Relaxed structures: AlAs0.5625P0.4375/Al0.375Ga0.625As0.9375Sb0.0625 on GaAs(110)

Each layer is strained to the substrate's lattice, and an alloy is one quasirandom cell.

A superlattice of the two layers (Al44As48Ga20P14Sb2), relaxed in r2SCAN:
128
Lattice="7.9917 0 0 0 11.302 0 0 0 31.8006" pbc="T T T"
As 1.997 4.243 0.97
As 5.994 4.245 0.985
Al 0.001 5.663 0.991
Al 3.995 5.662 0.968
As 1.996 9.895 0.978
P 5.996 9.888 0.973
Al 4.044 11.257 0.967
Al 7.944 11.272 0.96
Al 1.997 2.792 2.941
Al 5.998 8.539 2.947
As 4.012 1.383 2.956
As 7.976 1.383 2.969
Al 5.995 2.842 2.999
As 4.012 7.086 2.969
As 7.976 7.088 2.977
Al 1.994 8.49 2.993
As 1.991 4.247 4.914
P 6.001 4.246 4.926
P 1.99 9.872 4.926
P 6.001 9.873 4.924
Al 3.997 11.198 4.908
Al 4.044 5.635 4.957
Al 7.944 5.644 4.953
Al 7.989 11.234 4.954
As 4.009 1.389 6.839
P 7.976 1.383 6.847
Al 6.035 2.795 6.813
P 4.01 7.083 6.848
P 7.978 7.086 6.845
Al 1.998 8.414 6.814
Al 1.954 2.751 6.851
Al 5.994 8.456 6.852
As 1.992 4.243 8.793
As 5.999 4.243 8.797
Al 3.997 5.679 8.769
Al 7.989 5.685 8.764
As 1.991 9.877 8.794
P 6.001 9.875 8.784
Al 4.045 11.247 8.803
Al 7.943 11.281 8.772
As 4.012 1.38 10.791
As 7.976 1.381 10.794
Al 1.997 2.799 10.775
Al 5.995 2.847 10.823
As 4.011 7.083 10.791
As 7.976 7.086 10.767
Al 1.991 8.493 10.82
Al 6 8.538 10.761
As 1.99 4.253 12.745
Al 7.946 5.646 12.743
P 6.003 9.867 12.738
Al 3.997 11.188 12.74
P 6.002 4.249 12.751
Al 4.042 5.633 12.784
P 1.989 9.867 12.759
Al 7.99 11.233 12.787
Al 6.029 2.786 14.631
P 7.985 7.076 14.635
Al 2.002 8.412 14.649
Al 5.99 8.425 14.646
As 4.004 1.398 14.653
P 7.984 1.394 14.677
Al 1.963 2.75 14.671
P 4.003 7.072 14.679
Al 0.002 5.607 16.499
Al 0 0.029 16.629
As 2.01 4.217 16.63
As 5.984 4.219 16.618
Ga 3.997 5.678 16.617
As 2.006 9.904 16.621
As 5.987 9.908 16.621
Al 3.997 0.021 16.654
As 0.002 1.421 18.656
As 3.995 1.422 18.675
Ga 5.994 2.848 18.669
Ga 1.998 2.852 18.679
As 3.999 7.067 18.657
Sb 7.986 7.061 18.65
Ga 2.079 8.563 18.671
Al 5.897 8.583 18.67
Al -0.001 0.027 20.678
Ga 3.993 0.045 20.71
As 2.015 4.222 20.713
As 5.978 4.223 20.705
Ga 3.994 5.667 20.686
As 2.011 9.926 20.701
As 5.98 9.927 20.707
Ga 0.003 5.593 20.767
As 0.003 1.415 22.7
As 3.997 1.414 22.716
Ga 2.016 2.815 22.709
Ga 5.979 2.816 22.705
As 4 7.074 22.699
As 7.988 7.076 22.704
Ga 2.005 8.491 22.702
Al 5.989 8.498 22.706
Al 0.005 5.585 24.628
Al 0.001 0.022 24.721
Al 3.996 0.033 24.718
As 2.018 4.221 24.709
As 5.978 4.223 24.706
Ga 3.995 5.666 24.713
As 2.011 9.923 24.708
As 5.983 9.923 24.712
As 0.002 1.424 26.733
As 3.995 1.425 26.743
Ga 2 2.847 26.746
Ga 5.993 2.844 26.743
As 4.002 7.068 26.737
Ga 2.085 8.56 26.745
Sb 7.988 7.063 26.762
Al 5.896 8.584 26.758
Al 7.989 0.027 28.747
Ga 3.994 0.054 28.778
As 2.017 4.217 28.786
As 5.977 4.221 28.78
Ga 3.997 5.67 28.762
As 2.013 9.931 28.769
As 5.978 9.932 28.794
Ga 0.001 5.59 28.879
As 4.002 1.403 30.801
As 7.985 1.404 30.769
Ga 2.007 2.811 30.786
Ga 5.984 2.822 30.783
As 4.006 7.083 30.769
As 7.981 7.086 30.812
Ga 2.001 8.49 30.765
Al 5.99 8.524 30.813
